Relaxed surfaces of Ba3CuGa2 (C2/c)

Miller indices refer to the conventional cell with roughly a = 10.5 Å, b = 10.6 Å, c = 6.9 Å, beta = 101.8°. A slab's termination, or an adsorbate's site, needn't be the most stable one. Unless it was free, the lattice is the bulk crystal's, which may come from another functional.

A (010) slab (12 Ba, 4 Cu and 8 Ga atoms), relaxed in PBEsol:
24
Lattice="6.9204 0 0 2.0948 10.2298 0 0 0 24.572" pbc="T T F"
Ba 1.73 0 7.963
Ba 4.687 3.497 7.991
Ba 7.789 6.733 7.991
Ga 1.314 3.414 9.116
Ga 4.241 6.815 9.116
Cu 5.19 0 9.193
Ga 6.659 1.706 10.037
Cu 2.777 5.115 9.995
Ga 5.817 8.523 10.037
Ba 3.313 1.659 11.202
Ba 2.242 8.571 11.202
Ba 6.238 5.115 11.321
Ba 2.777 5.115 13.251
Ba 6.773 1.659 13.37
Ba 5.702 8.571 13.37
Ga 3.199 1.706 14.535
Ga 2.356 8.523 14.535
Cu 6.238 5.115 14.578
Cu 1.73 0 15.379
Ga 4.774 3.414 15.456
Ga 7.702 6.815 15.456
Ba 5.19 0 16.609
Ba 1.226 3.497 16.581
Ba 4.329 6.733 16.581

A (131) slab (24 Ba, 8 Cu and 16 Ga atoms), relaxed in PBEsol:
48
Lattice="9.4504 0 0 0.0658 13.6352 0 0 0 25.3271" pbc="T T F"
Ba 0.832 12.502 7.946
Ba 0.778 7.856 7.971
Ba 0.585 3.36 8.146
Ba 6.321 1.093 8.194
Ga 3.824 3.45 8.196
Ga 3.946 7.917 8.194
Cu 3.897 12.495 8.231
Ba 6.382 5.672 8.282
Ba 6.511 10.186 8.322
Ga 3.072 1.125 8.611
Ga 3.191 10.231 8.64
Cu 3.21 5.694 8.735
Ga 8.084 12.459 10.634
Cu 8.067 3.413 10.743
Ga 8.09 7.973 10.68
Ba 4.71 12.462 11.059
Ba 4.831 3.445 11.23
Ba 4.717 7.916 11.299
Ba 1.289 10.221 11.347
Cu 7.495 10.221 11.346
Ga 7.511 1.159 11.375
Ba 1.453 5.649 11.365
Ga 7.553 5.662 11.446
Ba 1.421 1.122 11.474
Ba 8.944 3.403 13.853
Ga 2.878 12.499 13.881
Ga 2.854 3.366 13.952
Cu 2.936 7.939 13.981
Ba 9.142 7.94 13.98
Ba 5.714 10.245 14.029
Ba 8.978 12.512 13.962
Ba 5.534 1.08 14.097
Ba 5.721 5.699 14.268
Cu 2.298 1.113 14.584
Ga 2.341 10.188 14.647
Ga 2.347 5.701 14.693
Cu 7.221 12.467 16.592
Ga 7.293 3.4 16.716
Ga 7.24 7.93 16.687
Ba 3.92 7.975 17.005
Ba 4.049 12.489 17.045
Ga 6.541 1.075 17.131
Ba 4.044 3.433 17.133
Cu 6.534 5.666 17.096
Ga 6.485 10.243 17.133
Ba 0.33 1.166 17.181
Ba 0.149 5.659 17.381
Ba 0.203 10.305 17.356

A (130) slab (24 Ba, 8 Cu and 16 Ga atoms), relaxed in PBEsol with the first 24 atoms held:
48
Lattice="6.9204 0 0 3.1422 16.2516 0 0 0 30.8216" pbc="T T F"
Ba 6.769 0.16 12.523
Cu 6.238 3.807 12.48
Ga 7.715 5.673 12.718
Ba 7.285 9.34 12.813
Ga 3.208 0.572 13.625
Ba 6.754 13.282 13.615
Ga 4.76 2.494 13.827
Ba 4.356 6.036 13.837
Ba 3.825 9.977 14.639
Ga 3.395 13.645 14.734
Ba 1.199 2.906 14.929
Cu 4.872 15.511 14.972
Cu 7.285 10.4 15.85
Ba 7.816 6.753 15.893
Ga 8.763 12.266 16.088
Ba 8.332 15.933 16.183
Ba 4.659 3.623 16.985
Ga 4.255 7.165 16.995
Ga 5.807 9.087 17.197
Ba 5.404 12.629 17.207
Ba 1.73 0.319 18.009
Ga 1.3 3.986 18.104
Cu 2.777 5.852 18.341
Ba 2.246 9.499 18.298
Ba 5.022 12.564 7.95
Ba 1.915 9.617 9.137
Cu 8.584 13.105 9.213
Ga 3.279 14.872 9.555
Ga 5.398 9.995 10.134
Ba 5.753 6.593 10.166
Ba 6.663 15.477 10.258
Ga 6.881 12.028 10.542
Ba 2.693 3.424 11.27
Ga 2.36 6.949 11.255
Cu 3.866 8.799 11.579
Ba 3.409 12.354 11.639
Cu 5.149 0.86 19.242
Ba 8.749 13.557 19.183
Ga 6.655 2.71 19.567
Ba 6.323 6.235 19.552
Ga 5.276 13.883 20.28
Ba 5.494 10.433 20.563
Ba 3.262 3.066 20.656
Ga 6.759 15.916 20.688
Ga 8.878 11.039 21.266
Cu 3.574 12.805 21.609
Ba 0.18 0.042 21.685
Ba 7.135 13.346 22.872

A (111) slab (18 Ba, 6 Cu and 12 Ga atoms), relaxed in PBEsol:
36
Lattice="7.4776 0 0 -0.7826 10.8485 0 0 0 28.5883" pbc="T T F"
Ba 4.382 7.615 8.032
Ba 2.232 0.205 8.118
Ba 7.166 3.942 8.053
Ga 4.591 2.131 9.516
Ga -0.165 7.02 9.541
Ga 4.533 10.585 9.529
Ga 1.978 5.709 9.576
Cu 6.601 9.33 9.623
Cu 2.527 3.353 9.681
Ba 0.181 1.54 11.203
Ba 4.896 5.126 11.151
Ba 2.166 8.761 11.297
Ba 5.942 8.78 12.567
Ba 3.985 1.633 12.729
Ba 1.149 5.099 12.717
Ga 3.534 7.007 14.15
Ga 0.828 10.574 14.134
Cu 6.325 3.379 14.187
Ga 4.317 4.665 14.438
Cu 1.526 8.293 14.401
Ga 7.023 1.098 14.455
Ba 6.702 6.572 15.871
Ba 3.866 10.039 15.86
Ba 1.909 2.892 16.021
Ba 5.685 2.91 17.292
Ba 2.955 6.545 17.438
Ba 0.192 10.131 17.386
Cu 5.324 8.319 18.907
Cu 1.25 2.341 18.965
Ga 0.538 4.652 19.047
Ga 5.873 5.963 19.012
Ga 3.318 1.087 19.059
Ga 3.26 9.54 19.072
Ba 6.402 0.617 20.47
Ba 0.685 7.729 20.535
Ba 3.469 4.057 20.556
